Relaxed structures: Cs2NbI6

Biaxial strain was applied to Cs2NbI6 in the (110) plane. Positive strain is tensile. Indices refer to the conventional cell of the ordered crystal (Fm-3m). The atoms and the rest of the lattice relaxed, so that the only stress is the imposed one.

Cs2NbI6 (Fm-3m), relaxed in PBEsol (VASP):
{"group": "Fm-3m", "cell": {"a": 11.345}, "sites": [["Cs", "8c", 0.25, 0.25, 0.25], ["I", "24e", 0, 0, 0.245], ["Nb", "4a", 0, 0, 0]]}

Cs2NbI6 (Fm-3m), -2.4% biaxial strain in the (110) plane, relaxed in r2SCAN (VASP):
{"group": "Immm", "cell": {"a": 8.044, "b": 8.406, "c": 11.376}, "sites": [["Cs", "4j", 0, 0.5, 0.2467], ["I", "4i", 0, 0, 0.246], ["I", "8n", 0.2452, 0.2375, 0], ["Nb", "2a", 0, 0, 0]]}

Cs2NbI6 (Fm-3m), -2.4% biaxial strain in the (110) plane, relaxed in PBEsol (VASP):
{"group": "Immm", "cell": {"a": 7.829, "b": 8.188, "c": 11.073}, "sites": [["Cs", "4j", 0, 0.5, 0.2469], ["I", "4i", 0, 0, 0.25], ["I", "8n", 0.2491, 0.2413, 0], ["Nb", "2a", 0, 0, 0]]}

Cs2NbI6 (Fm-3m), -1.2% biaxial strain in the (110) plane, relaxed in r2SCAN (VASP):
{"group": "Immm", "cell": {"a": 8.143, "b": 8.314, "c": 11.516}, "sites": [["Cs", "4j", 0, 0.5, 0.2485], ["I", "4i", 0, 0, 0.2434], ["I", "8n", 0.2432, 0.2395, 0], ["Nb", "2a", 0, 0, 0]]}

Cs2NbI6 (Fm-3m), -1.2% biaxial strain in the (110) plane, relaxed in PBEsol (VASP):
{"group": "Immm", "cell": {"a": 7.926, "b": 8.095, "c": 11.209}, "sites": [["Cs", "4j", 0, 0.5, 0.2486], ["I", "4i", 0, 0, 0.2475], ["I", "8n", 0.2471, 0.2435, 0], ["Nb", "2a", 0, 0, 0]]}

Cs2NbI6 (Fm-3m), +1.2% biaxial strain in the (110) plane, relaxed in r2SCAN (VASP):
{"group": "Immm", "cell": {"a": 8.186, "b": 8.341, "c": 11.795}, "sites": [["Cs", "4j", 0, 0.5, 0.2488], ["I", "4i", 0, 0, 0.2386], ["I", "8n", 0.2422, 0.2388, 0], ["Nb", "2a", 0, 0, 0]]}

Cs2NbI6 (Fm-3m), +1.2% biaxial strain in the (110) plane, relaxed in PBEsol (VASP):
{"group": "Immm", "cell": {"a": 7.967, "b": 8.118, "c": 11.481}, "sites": [["Cs", "4j", 0, 0.5, 0.2487], ["I", "4i", 0, 0, 0.2426], ["I", "8n", 0.2462, 0.2428, 0], ["Nb", "2a", 0, 0, 0]]}

Cs2NbI6 (Fm-3m), +2.4% biaxial strain in the (110) plane, relaxed in r2SCAN (VASP):
{"group": "Immm", "cell": {"a": 8.141, "b": 8.439, "c": 11.935}, "sites": [["Cs", "4j", 0, 0.5, 0.2478], ["I", "4i", 0, 0, 0.2363], ["I", "8n", 0.2431, 0.2364, 0], ["Nb", "2a", 0, 0, 0]]}

Cs2NbI6 (Fm-3m), +2.4% biaxial strain in the (110) plane, relaxed in PBEsol (VASP):
{"group": "Immm", "cell": {"a": 7.923, "b": 8.215, "c": 11.617}, "sites": [["Cs", "4j", 0, 0.5, 0.2477], ["I", "4i", 0, 0, 0.2402], ["I", "8n", 0.2471, 0.2405, 0], ["Nb", "2a", 0, 0, 0]]}

Cs2NbI6 (Fm-3m), +2.4% biaxial strain in the (110) plane, other dimensions held, relaxed in r2SCAN (VASP):
{"group": "Immm", "cell": {"a": 8.242, "b": 8.439, "c": 11.935}, "sites": [["Cs", "4j", 0, 0.5, 0.2488], ["I", "4i", 0, 0, 0.2362], ["I", "8n", 0.2408, 0.2363, 0], ["Nb", "2a", 0, 0, 0]]}

Cs2NbI6 (Fm-3m), +2.4% biaxial strain in the (110) plane, other dimensions held, relaxed in PBEsol (VASP):
{"group": "Immm", "cell": {"a": 8.022, "b": 8.215, "c": 11.617}, "sites": [["Cs", "4j", 0, 0.5, 0.2485], ["I", "4i", 0, 0, 0.2402], ["I", "8n", 0.2448, 0.2402, 0], ["Nb", "2a", 0, 0, 0]]}
